Relaxed structures from a DFT study of these cases:
- (cyclopentadienyl)tris(dimethylamido)hafnium adsorbed on a full inhibitor layer of acetylacetone (enol) (bound by Hacac → C5H7O2* + ½ H2; 2.7 per nm²) on bare Cu(111)
- the reaction HfCp(NMe2)3 → C11H22HfN3* + H* (by C-H scission; HfCp(NMe2)3 = (cyclopentadienyl)tris(dimethylamido)hafnium) at a full inhibitor layer of acetylacetone (enol) (bound by Hacac → C5H7O2* + ½ H2; 2.7 per nm²) on bare Cu(111)
- the reaction [C5H7O2]* + HfCp(NMe2)3 → NMe2* + [C5H7O2]Hf(C5H5)(NMe2)2* (HfCp(NMe2)3 = (cyclopentadienyl)tris(dimethylamido)hafnium) at a full inhibitor layer of acetylacetone (enol) (bound by Hacac → C5H7O2* + ½ H2; 2.7 per nm²) on bare Cu(111)
- the reaction HfCp(NMe2)3 → Hf(C5H5)(NMe2)2* + NMe2* (HfCp(NMe2)3 = (cyclopentadienyl)tris(dimethylamido)hafnium) at a full inhibitor layer of acetylacetone (enol) (bound by Hacac → C5H7O2* + ½ H2; 2.7 per nm²) on bare Cu(111)
- (cyclopentadienyl)tris(dimethylamido)hafnium adsorbed on a full inhibitor layer of acetylacetone (enol) (bound by Hacac → C5H7O2* + ½ H2; 2.7 per nm²), less one molecule per cell, on bare Cu(111)
- the reaction [C5H7O2]* + HfCp(NMe2)3 → NMe2* + [C5H7O2]Hf(C5H5)(NMe2)2* (HfCp(NMe2)3 = (cyclopentadienyl)tris(dimethylamido)hafnium) at a full inhibitor layer of acetylacetone (enol) (bound by Hacac → C5H7O2* + ½ H2; 2.7 per nm²), less one molecule per cell, on bare Cu(111)
- the reaction HfCp(NMe2)3 → Hf(C5H5)(NMe2)2* + NMe2* (HfCp(NMe2)3 = (cyclopentadienyl)tris(dimethylamido)hafnium) at a full inhibitor layer of acetylacetone (enol) (bound by Hacac → C5H7O2* + ½ H2; 2.7 per nm²), less one molecule per cell, on bare Cu(111)

They can include metastable forms and reference structures, such as a clean host or a free molecule. Learned potentials proposed many of the starting structures, and made any amorphous part.

A slab (C31Cu108H51HfN3O8), relaxed in r2SCAN+rVV10 with the first 54 atoms held:
202
Lattice="13.0813 0 0 -6.5407 11.3288 0 0 0 30" pbc="T T F"
Cu 2.907 0 6
Cu 7.267 0 6
Cu 11.628 0 6
Cu 0.727 1.259 6
Cu 5.087 1.259 6
Cu 9.448 1.259 6
Cu -1.454 2.518 6
Cu 2.907 2.518 6
Cu 7.267 2.518 6
Cu 0.727 3.776 6
Cu 5.087 3.776 6
Cu 9.448 3.776 6
Cu -1.454 5.035 6
Cu 2.907 5.035 6
Cu 7.267 5.035 6
Cu -3.634 6.294 6
Cu 0.727 6.294 6
Cu 5.087 6.294 6
Cu -1.454 7.553 6
Cu 2.907 7.553 6
Cu 7.267 7.553 6
Cu -3.634 8.811 6
Cu 0.727 8.811 6
Cu 5.087 8.811 6
Cu -5.814 10.07 6
Cu -1.453 10.07 6
Cu 2.907 10.07 6
Cu 1.454 0 8.056
Cu 5.814 0 8.056
Cu 10.174 0 8.056
Cu -0.727 1.259 8.056
Cu 3.634 1.259 8.056
Cu 7.994 1.259 8.056
Cu 1.454 2.518 8.056
Cu 5.814 2.518 8.056
Cu 10.174 2.518 8.056
Cu -0.727 3.776 8.056
Cu 3.634 3.776 8.056
Cu 7.994 3.776 8.056
Cu -2.907 5.035 8.056
Cu 1.454 5.035 8.056
Cu 5.814 5.035 8.056
Cu -0.727 6.294 8.056
Cu 3.634 6.294 8.056
Cu 7.994 6.294 8.056
Cu -2.907 7.553 8.056
Cu 1.454 7.553 8.056
Cu 5.814 7.553 8.056
Cu -5.087 8.811 8.056
Cu -0.727 8.811 8.056
Cu 3.634 8.811 8.056
Cu -2.907 10.07 8.056
Cu 1.454 10.07 8.056
Cu 5.814 10.07 8.056
Cu 2.182 1.249 10.141
Cu 6.543 1.244 10.091
Cu 10.896 1.242 10.135
Cu -0.012 2.502 10.081
Cu 4.362 2.509 10.073
Cu 8.726 2.515 10.115
Cu 2.166 3.758 10.09
Cu 6.513 3.761 10.112
Cu -0.008 5.023 10.149
Cu 4.356 5.026 10.072
Cu 8.721 5.001 10.11
Cu -2.185 6.271 10.092
Cu 2.178 6.264 10.144
Cu 6.532 6.289 10.064
Cu 0.003 7.518 10.092
Cu 4.337 7.538 10.103
Cu 8.71 7.543 10.068
Cu -2.187 8.806 10.061
Cu 2.176 8.776 10.087
Cu 6.546 8.824 10.108
Cu -4.373 10.072 10.113
Cu -0.003 10.075 10.092
Cu 4.365 10.075 10.109
Cu -2.206 11.311 10.102
Cu 2.169 11.322 10.097
Cu 6.526 11.314 10.142
Cu 10.895 3.776 10.16
Cu 0.755 1.228 12.107
Cu 5.07 1.218 12.083
Cu 9.452 1.217 12.115
Cu 7.208 2.547 12.099
Cu 11.581 2.51 12.121
Cu 0.749 3.757 12.111
Cu 2.952 4.97 12.14
Cu 7.241 5.039 12.098
Cu 5.103 6.283 12.107
Cu 9.405 6.301 12.093
Cu 7.262 7.522 12.093
Cu -1.478 7.587 12.065
Cu -3.62 8.767 12.079
Cu 0.695 8.813 12.078
Cu 5.086 8.765 12.108
Cu -1.472 10.043 12.127
Cu 2.887 10.003 12.075
Cu 2.953 2.493 12.161
Cu 5.079 3.771 12.201
Cu 9.412 3.78 12.241
Cu -1.496 5.093 12.205
Cu 0.733 6.283 12.19
Cu 2.934 7.529 12.201
Cu 7.274 10.022 12.196
Cu -3.599 11.305 12.224
Cu 0.68 11.261 12.162
Cu 5.067 11.274 12.232
H 3.632 3.743 13.158
O -0.05 2.451 13.626
O 7.971 1.219 13.66
O 1.848 6.749 13.932
O -4.948 10.676 13.973
O -0.759 5.705 14.053
O 11.361 0.062 14.228
O 9.792 3.414 14.234
H 6.14 3.142 14.358
H 7.701 8.045 14.488
H 7.744 4.691 14.631
H 6.593 6.038 14.649
H 6.256 9.027 14.632
H 2.577 9.229 14.754
C 0.133 2.378 14.909
C -0.929 6.624 14.911
C 1.428 7.45 14.924
C 7.918 1.165 14.953
H 0.864 4.369 15.041
H -3.018 6.175 14.998
H -2.632 7.912 15.021
H 0.536 10.538 15.01
C 7.218 8.814 15.111
C -4.995 10.04 15.086
H 2.084 3.092 15.179
H 5.921 0.491 15.287
C 5.668 3.437 15.299
C 7.103 5.294 15.279
C 11.75 0.38 15.382
C 9.588 2.995 15.401
C -2.327 6.925 15.386
C 0.128 7.404 15.43
C 6.948 0.173 15.514
C 1.069 3.386 15.473
C 2.42 8.423 15.486
H 3.392 7.934 15.594
C -0.461 1.435 15.73
H 4.854 2.819 15.676
O 3.402 1.068 15.795
C 8.686 1.968 15.781
N 6.09 4.477 15.94
H 3.121 5.341 16.03
H 7.721 5.825 16.003
H -1.832 4.126 16.14
H 7.057 8.412 16.112
H -0.119 8.101 16.222
C -4.294 10.351 16.248
H 4.852 9.818 16.318
H 2.102 8.861 16.433
C 3.124 0.106 16.532
C 10.325 3.695 16.521
H -2.37 6.954 16.479
C 4.659 10.874 16.516
H 3.575 11.004 16.544
H 7.056 0.05 16.592
H 1.018 3.429 16.56
H -0.211 1.515 16.78
H 8.592 1.791 16.845
H 9.7 4.512 16.898
C 3.27 5.218 17.096
H -4.447 9.656 17.065
H 3.345 3.002 17.313
H 10.537 3.023 17.353
H 5.081 11.147 17.483
H 8.334 7.374 17.654
C 3.391 3.981 17.778
H 3.362 7.308 17.831
H -1.681 11.283 17.777
C 3.78 0.058 17.91
H 5.847 2.14 17.878
Hf 5.61 5.019 18.007
C 3.399 6.252 18.045
H 8.248 5.679 18.161
H 6.432 8.885 18.271
H 3.607 1.002 18.432
C 7.923 6.695 18.414
N 6.467 6.785 18.492
H -3.116 10.566 18.533
H 7.346 1.69 18.686
C 6.421 2.273 18.8
N 6.714 3.67 19.047
C 6.075 8.1 18.952
H 4.993 8.184 19.024
C 3.591 4.254 19.154
C 3.612 5.663 19.317
H 8.387 6.949 19.377
H 5.844 1.819 19.62
H 3.72 3.521 19.936
H 6.504 8.313 19.942
H 8.534 3.37 20.067
C 7.549 3.836 20.215
H 3.761 6.193 20.247
H 7.703 4.891 20.439
H 7.099 3.365 21.102

A slab (C20Cu108H28O8), relaxed in r2SCAN+rVV10 with the first 54 atoms held:
164
Lattice="13.0813 0 0 -6.5407 11.3288 0 0 0 25" pbc="T T F"
Cu 2.907 0 6
Cu 7.267 0 6
Cu 11.628 0 6
Cu 0.727 1.259 6
Cu 5.087 1.259 6
Cu 9.448 1.259 6
Cu -1.454 2.518 6
Cu 2.907 2.518 6
Cu 7.267 2.518 6
Cu 0.727 3.776 6
Cu 5.087 3.776 6
Cu 9.448 3.776 6
Cu -1.454 5.035 6
Cu 2.907 5.035 6
Cu 7.267 5.035 6
Cu -3.634 6.294 6
Cu 0.727 6.294 6
Cu 5.087 6.294 6
Cu -1.454 7.553 6
Cu 2.907 7.553 6
Cu 7.267 7.553 6
Cu -3.634 8.811 6
Cu 0.727 8.811 6
Cu 5.087 8.811 6
Cu -5.814 10.07 6
Cu -1.453 10.07 6
Cu 2.907 10.07 6
Cu 1.454 0 8.056
Cu 5.814 0 8.056
Cu 10.174 0 8.056
Cu -0.727 1.259 8.056
Cu 3.634 1.259 8.056
Cu 7.994 1.259 8.056
Cu 1.454 2.518 8.056
Cu 5.814 2.518 8.056
Cu 10.174 2.518 8.056
Cu -0.727 3.776 8.056
Cu 3.634 3.776 8.056
Cu 7.994 3.776 8.056
Cu -2.907 5.035 8.056
Cu 1.454 5.035 8.056
Cu 5.814 5.035 8.056
Cu -0.727 6.294 8.056
Cu 3.634 6.294 8.056
Cu 7.994 6.294 8.056
Cu -2.907 7.553 8.056
Cu 1.454 7.553 8.056
Cu 5.814 7.553 8.056
Cu -5.087 8.811 8.056
Cu -0.727 8.811 8.056
Cu 3.634 8.811 8.056
Cu -2.907 10.07 8.056
Cu 1.454 10.07 8.056
Cu 5.814 10.07 8.056
Cu 2.171 1.246 10.116
Cu 6.539 1.246 10.116
Cu 10.897 1.242 10.131
Cu -0.016 2.504 10.085
Cu 4.359 2.506 10.083
Cu 8.724 2.512 10.121
Cu 2.166 3.757 10.108
Cu 6.545 3.757 10.097
Cu -0.014 5.022 10.143
Cu 4.356 5.031 10.075
Cu 8.718 5 10.12
Cu -2.193 6.27 10.094
Cu 2.163 6.282 10.11
Cu 6.533 6.282 10.074
Cu -0.005 7.519 10.092
Cu 4.339 7.534 10.104
Cu 8.701 7.537 10.07
Cu -2.193 8.805 10.054
Cu 2.175 8.778 10.088
Cu 6.54 8.809 10.111
Cu -4.375 10.071 10.11
Cu 0.001 10.073 10.087
Cu 4.368 10.071 10.109
Cu -2.2 11.323 10.107
Cu 2.174 11.319 10.092
Cu 6.528 11.31 10.136
Cu 10.889 3.776 10.163
Cu 0.713 1.232 12.095
Cu 5.094 1.243 12.12
Cu 9.457 1.221 12.105
Cu 11.584 2.517 12.129
Cu 2.927 2.55 12.124
Cu 7.212 2.566 12.143
Cu 0.763 3.771 12.128
Cu 5.101 3.801 12.107
Cu 2.956 5.003 12.096
Cu 7.242 5.046 12.134
Cu 5.099 6.277 12.126
Cu 9.401 6.303 12.102
Cu 7.253 7.51 12.127
Cu -1.482 7.583 12.064
Cu -3.63 8.752 12.076
Cu 0.7 8.802 12.085
Cu 5.076 8.754 12.129
Cu -1.464 10.027 12.1
Cu 2.887 9.997 12.08
Cu 9.411 3.781 12.249
Cu -1.5 5.09 12.201
Cu 0.723 6.291 12.173
Cu 2.928 7.535 12.191
Cu 7.231 9.969 12.192
Cu 0.685 11.248 12.156
Cu -3.622 11.268 12.153
Cu 5.057 11.264 12.216
O 7.996 1.18 13.628
O -0.013 2.539 13.656
O 3.581 1.389 13.773
O -4.969 10.884 13.816
O 1.894 6.558 13.88
O -0.762 5.661 14.038
O 11.346 0.255 14.185
O 9.584 3.535 14.243
C 8.02 1.056 14.922
C 0.199 2.435 14.932
H 2.046 3.465 14.852
C -0.856 6.578 14.912
H -2.418 8.007 14.867
C 3.691 1.106 15.022
H -2.982 6.332 15.006
C 1.571 7.154 14.972
H 3.081 8.64 14.976
H 1.327 10.278 15.047
C -4.531 10.611 14.987
H -4.776 8.519 15.084
H -0.214 11.094 15.062
H 5.548 2.132 15.252
C -2.221 7.037 15.341
C 11.753 0.482 15.353
C 9.41 3.094 15.402
C 0.809 11.156 15.448
C 1.165 3.42 15.501
H 0.72 4.419 15.469
C 0.273 7.209 15.48
H 6.884 9.419 15.549
C 2.997 0.052 15.623
C -5.111 9.401 15.645
C -0.417 1.492 15.741
C 2.689 7.876 15.659
C 4.624 1.97 15.812
C 8.639 1.955 15.766
H 3.51 7.177 15.839
H 4.166 2.957 15.936
H -2.051 4.243 16.178
H 4.821 9.872 16.156
H 0.102 7.857 16.331
H -2.276 7.18 16.422
C 4.655 10.914 16.433
H 1.457 3.177 16.522
C 10.074 3.854 16.525
H 0.8 11.113 16.537
H 3.573 11.06 16.479
H 2.385 8.341 16.597
H -4.818 9.3 16.689
H -3.31 11.145 16.653
H -0.157 1.528 16.791
H 4.848 1.561 16.797
H 8.587 1.733 16.824
H 9.443 4.707 16.795
H 10.22 3.24 17.413
H 5.086 11.107 17.415

A slab (C31Cu108H51HfN3O8), relaxed in r2SCAN+rVV10 with the first 54 atoms held:
202
Lattice="13.0813 0 0 -6.5407 11.3288 0 0 0 30" pbc="T T F"
Cu 2.907 0 6
Cu 7.267 0 6
Cu 11.628 0 6
Cu 0.727 1.259 6
Cu 5.087 1.259 6
Cu 9.448 1.259 6
Cu -1.454 2.518 6
Cu 2.907 2.518 6
Cu 7.267 2.518 6
Cu 0.727 3.776 6
Cu 5.087 3.776 6
Cu 9.448 3.776 6
Cu -1.454 5.035 6
Cu 2.907 5.035 6
Cu 7.267 5.035 6
Cu -3.634 6.294 6
Cu 0.727 6.294 6
Cu 5.087 6.294 6
Cu -1.454 7.553 6
Cu 2.907 7.553 6
Cu 7.267 7.553 6
Cu -3.634 8.811 6
Cu 0.727 8.811 6
Cu 5.087 8.811 6
Cu -5.814 10.07 6
Cu -1.453 10.07 6
Cu 2.907 10.07 6
Cu 1.454 0 8.056
Cu 5.814 0 8.056
Cu 10.174 0 8.056
Cu -0.727 1.259 8.056
Cu 3.634 1.259 8.056
Cu 7.994 1.259 8.056
Cu 1.454 2.518 8.056
Cu 5.814 2.518 8.056
Cu 10.174 2.518 8.056
Cu -0.727 3.776 8.056
Cu 3.634 3.776 8.056
Cu 7.994 3.776 8.056
Cu -2.907 5.035 8.056
Cu 1.454 5.035 8.056
Cu 5.814 5.035 8.056
Cu -0.727 6.294 8.056
Cu 3.634 6.294 8.056
Cu 7.994 6.294 8.056
Cu -2.907 7.553 8.056
Cu 1.454 7.553 8.056
Cu 5.814 7.553 8.056
Cu -5.087 8.811 8.056
Cu -0.727 8.811 8.056
Cu 3.634 8.811 8.056
Cu -2.907 10.07 8.056
Cu 1.454 10.07 8.056
Cu 5.814 10.07 8.056
Cu 6.541 1.215 10.107
Cu 2.177 1.252 10.065
Cu 10.907 1.254 10.123
Cu -0.013 2.508 10.113
Cu 4.363 2.52 10.087
Cu 8.718 2.524 10.097
Cu 2.165 3.775 10.124
Cu 6.531 3.769 10.091
Cu -0.015 5.017 10.099
Cu 4.359 5.03 10.116
Cu 8.717 5.009 10.146
Cu -2.188 6.274 10.092
Cu 2.184 6.282 10.094
Cu 6.525 6.274 10.109
Cu 4.346 7.531 10.117
Cu 8.719 7.524 10.093
Cu -0.012 7.576 10.142
Cu -2.193 8.779 10.089
Cu 2.149 8.779 10.131
Cu 6.537 8.795 10.069
Cu -4.372 10.057 10.071
Cu -0.001 10.053 10.124
Cu 4.362 10.075 10.083
Cu -2.19 11.317 10.068
Cu 2.157 11.313 10.082
Cu 6.52 11.313 10.097
Cu 10.895 3.748 10.153
Cu 2.952 10.053 12.043
Cu 0.777 1.204 12.07
Cu 5.052 1.228 12.101
Cu 9.4 1.23 12.061
Cu 2.904 2.476 12.115
Cu 7.232 2.465 12.083
Cu 5.052 3.693 12.138
Cu -1.434 5.026 12.103
Cu 2.889 4.988 12.143
Cu 7.275 5.003 12.15
Cu 0.716 6.318 12.071
Cu 7.261 7.574 12.106
Cu -3.673 8.82 12.111
Cu 5.111 8.812 12.098
Cu 7.274 10.046 12.116
Cu -1.548 10.06 12.066
Cu -3.656 11.312 12.11
Cu 11.632 2.444 12.212
Cu 9.424 3.737 12.215
Cu 0.759 3.776 12.17
Cu 5.095 6.344 12.16
Cu 9.371 6.317 12.153
Cu -1.481 7.576 12.158
Cu 2.875 7.586 12.171
Cu 0.699 11.32 12.224
Cu 5.108 11.279 12.193
Cu 0.679 8.819 12.359
O 5.759 4.989 13.698
O -2.238 6.091 13.673
O 3.338 6.324 13.81
O -0.356 3.266 13.853
N 0.757 10.167 13.869
O 11.353 0.821 14.022
H 2.868 10.003 14.146
O 9.544 3.471 14.181
H -1.335 10.298 14.246
C 1.961 10.327 14.68
H 2.613 1.253 14.791
H 7.289 8.246 14.782
H -4.794 10.392 14.839
C -0.371 10.402 14.764
H 8.656 0.045 14.977
C 0.086 2.905 15.001
C 5.558 4.827 14.963
C -2.126 6.036 14.966
C 12.022 0.692 15.095
H 6.835 3.14 15.086
H 1.956 3.898 15.086
C 3.506 6.22 15.072
H -0.497 7.374 15.113
H 5.397 9.899 15.134
H 6.211 0.085 15.197
H 4.337 1.212 15.194
C 9.883 3.783 15.347
H -2.063 8.118 15.317
H 8.377 7.001 15.431
H 1.706 7.308 15.42
C 3.327 1.109 15.602
C -0.215 1.687 15.616
H 0.588 4.87 15.62
C 4.496 5.412 15.649
C -1.479 7.231 15.581
H -0.364 9.693 15.601
H 1.892 9.723 15.598
C 1.023 3.869 15.662
C 6.581 4.02 15.685
C 7.77 7.876 15.689
H 7.498 4.613 15.768
C -2.555 4.983 15.751
C -4.257 10.159 15.751
C 5.306 10.728 15.844
C 2.614 7.035 15.957
H 8.885 2.034 16.083
H 3.134 7.959 16.229
C -4.433 8.902 16.336
H 4.291 10.694 16.253
C -3.364 11.106 16.267
H 3.206 1.896 16.351
C 9.573 2.795 16.447
H 7.011 7.538 16.401
H 0.261 1.485 16.567
H 1.246 3.602 16.695
H 6.258 3.722 16.681
H 4.478 5.293 16.725
H -1.389 7.166 16.666
H 6.025 10.605 16.653
H 10.5 2.312 16.764
H -2.379 5.088 16.813
H 2.37 6.511 16.882
H 9.152 3.297 17.321
O -2.64 10.91 17.299
O -3.869 8.548 17.425
H -0.372 9.224 17.789
H 0.293 10.866 17.827
H -3.69 6.55 18.494
C 0.019 10.004 18.455
H 1.324 0.261 18.726
H -2.282 5.56 18.934
H 0.943 9.599 18.899
Hf -2.773 9.55 18.995
C -2.907 6.415 19.24
H 7.209 9.061 19.323
N -2.107 7.614 19.391
N -0.953 10.358 19.47
C -4.794 10.999 19.525
H 6.431 0.932 19.828
C -5.141 9.664 19.839
H -0.393 6.499 19.925
H -3.38 6.115 20.192
C -1.022 7.319 20.309
C 6.139 0.013 20.364
C 2.78 0.071 20.398
H 3.278 1.028 20.392
H -0.395 8.195 20.466
C -4.327 9.238 20.914
H 0.506 10.968 20.864
H 5.426 0.292 21.138
H -1.395 6.987 21.293
C -3.469 10.31 21.257
H -4.339 8.262 21.373
H -2.717 10.288 22.031

A slab (C31Cu108H51HfN3O8), relaxed in r2SCAN+rVV10 with the first 54 atoms held:
202
Lattice="13.0813 0 0 -6.5407 11.3288 0 0 0 30" pbc="T T F"
Cu 2.907 0 6
Cu 7.267 0 6
Cu 11.628 0 6
Cu 0.727 1.259 6
Cu 5.087 1.259 6
Cu 9.448 1.259 6
Cu -1.454 2.518 6
Cu 2.907 2.518 6
Cu 7.267 2.518 6
Cu 0.727 3.776 6
Cu 5.087 3.776 6
Cu 9.448 3.776 6
Cu -1.454 5.035 6
Cu 2.907 5.035 6
Cu 7.267 5.035 6
Cu -3.634 6.294 6
Cu 0.727 6.294 6
Cu 5.087 6.294 6
Cu -1.454 7.553 6
Cu 2.907 7.553 6
Cu 7.267 7.553 6
Cu -3.634 8.811 6
Cu 0.727 8.811 6
Cu 5.087 8.811 6
Cu -5.814 10.07 6
Cu -1.453 10.07 6
Cu 2.907 10.07 6
Cu 1.454 0 8.056
Cu 5.814 0 8.056
Cu 10.174 0 8.056
Cu -0.727 1.259 8.056
Cu 3.634 1.259 8.056
Cu 7.994 1.259 8.056
Cu 1.454 2.518 8.056
Cu 5.814 2.518 8.056
Cu 10.174 2.518 8.056
Cu -0.727 3.776 8.056
Cu 3.634 3.776 8.056
Cu 7.994 3.776 8.056
Cu -2.907 5.035 8.056
Cu 1.454 5.035 8.056
Cu 5.814 5.035 8.056
Cu -0.727 6.294 8.056
Cu 3.634 6.294 8.056
Cu 7.994 6.294 8.056
Cu -2.907 7.553 8.056
Cu 1.454 7.553 8.056
Cu 5.814 7.553 8.056
Cu -5.087 8.811 8.056
Cu -0.727 8.811 8.056
Cu 3.634 8.811 8.056
Cu -2.907 10.07 8.056
Cu 1.454 10.07 8.056
Cu 5.814 10.07 8.056
Cu 13.062 0 10.113
Cu 6.543 1.214 10.116
Cu 10.893 1.243 10.121
Cu 2.161 1.254 10.089
Cu -0.012 2.513 10.105
Cu 4.357 2.508 10.061
Cu 8.717 2.522 10.126
Cu 2.158 3.763 10.093
Cu 6.541 3.773 10.095
Cu 10.873 3.761 10.138
Cu -0.011 5.014 10.106
Cu 4.365 5.041 10.109
Cu -2.191 6.276 10.072
Cu 2.187 6.29 10.097
Cu 6.525 6.277 10.129
Cu 4.354 7.528 10.131
Cu 8.724 7.521 10.096
Cu 0.009 7.561 10.114
Cu -2.193 8.798 10.067
Cu 2.166 8.772 10.13
Cu 6.539 8.801 10.066
Cu 0.004 10.047 10.118
Cu -4.37 10.062 10.069
Cu 4.363 10.072 10.084
Cu -2.188 11.325 10.069
Cu 2.153 11.318 10.101
Cu 8.71 5.007 10.183
Cu 2.947 10.043 12.036
Cu 0.762 1.227 12.133
Cu 5.048 1.244 12.11
Cu 9.4 1.214 12.113
Cu 2.914 2.498 12.104
Cu 7.198 2.475 12.104
Cu 11.597 2.487 12.114
Cu 5.041 3.717 12.085
Cu 2.887 4.989 12.096
Cu -1.4 5.067 12.094
Cu 0.734 6.298 12.113
Cu -1.46 7.583 12.068
Cu 7.28 7.594 12.089
Cu -3.651 8.828 12.122
Cu 5.135 8.816 12.072
Cu -5.792 10.059 12.112
Cu -1.545 10.071 12.056
Cu -3.654 11.326 12.108
Cu 0.752 3.794 12.187
Cu 7.24 4.994 12.194
Cu 5.072 6.294 12.219
Cu -3.67 6.371 12.154
Cu 2.893 7.524 12.208
Cu 5.102 11.296 12.198
Cu 9.396 3.698 12.292
Cu 0.696 8.78 12.281
Cu 0.678 11.308 12.254
O -2.751 5.237 13.63
O -0.119 2.558 13.726
N 0.739 10.049 13.82
O 6.198 5.579 13.907
O 3.877 7.159 14.023
H 2.863 9.947 14.089
O 11.499 0.122 14.171
O 9.407 2.686 14.182
H -1.361 10.084 14.188
C -0.403 10.076 14.729
C 1.937 10.145 14.651
H 2.707 1.06 14.769
H 6.663 3.16 14.819
H 7.41 8.054 14.801
C -2.451 5.28 14.894
H -0.77 6.556 14.863
H -4.727 10.22 14.876
C 0.145 2.394 14.983
C 5.699 5.041 14.958
C 3.632 6.444 15.05
H -2.293 7.397 15.014
H 1.869 3.633 15.071
H 1.563 6.939 15.084
H 2.032 11.145 15.089
H 4.427 1.078 15.196
C 12.093 0.178 15.278
C 9.715 3.013 15.36
C -1.749 6.512 15.36
H -0.409 9.193 15.385
H -0.376 10.965 15.374
H 0.363 4.436 15.478
C 4.483 5.433 15.526
H 8.408 6.773 15.521
H 1.904 9.412 15.467
C 3.416 0.936 15.588
C 0.922 3.505 15.61
C 6.491 3.936 15.578
H 5.438 9.413 15.627
C -0.206 1.271 15.72
C 10.33 4.234 15.744
C 7.869 7.703 15.726
C 2.363 6.73 15.8
C -4.143 9.976 15.755
H 7.476 4.318 15.86
H 9.864 1.086 16.248
C 5.346 10.336 16.205
C -3.237 10.924 16.244
H 3.254 1.715 16.339
C -4.28 8.708 16.326
H 8.297 1.851 16.438
H 6.002 3.501 16.448
H 4.165 4.903 16.415
H -1.623 6.558 16.442
H 7.084 7.455 16.448
H 2.504 7.63 16.407
C 9.374 2.037 16.453
H 2.078 5.917 16.464
H 4.323 10.36 16.596
H 0.155 1.231 16.74
H 1.116 3.343 16.67
H -2.505 4.36 16.789
H 6.043 10.327 17.042
O -2.468 10.725 17.243
H 9.667 2.391 17.44
O -3.642 8.335 17.367
H -0.087 9.071 17.602
H 0.499 10.743 17.627
C 0.291 9.865 18.258
H -3.37 6.322 18.399
H -1.893 5.364 18.632
H 1.252 9.507 18.663
H -4.988 11.29 18.784
Hf -2.479 9.319 18.901
C -2.51 6.177 19.051
N -1.735 7.393 19.191
N -0.656 10.166 19.313
H 7.538 8.732 19.366
H 0.059 6.32 19.507
H 6.647 0.777 19.649
C -4.514 10.698 19.553
C -4.806 9.349 19.858
H -2.87 5.807 20.028
C -0.562 7.092 19.992
H 0.044 7.981 20.147
C -0.11 11.169 20.19
H 3.558 0.757 20.373
C -3.453 11.115 20.385
H 0.841 10.838 20.637
C -3.929 8.928 20.884
H 5.746 0.076 21.003
H -0.837 6.692 20.983
C -3.088 10.019 21.207
H -3.89 7.944 21.324
H -2.301 10.007 21.946
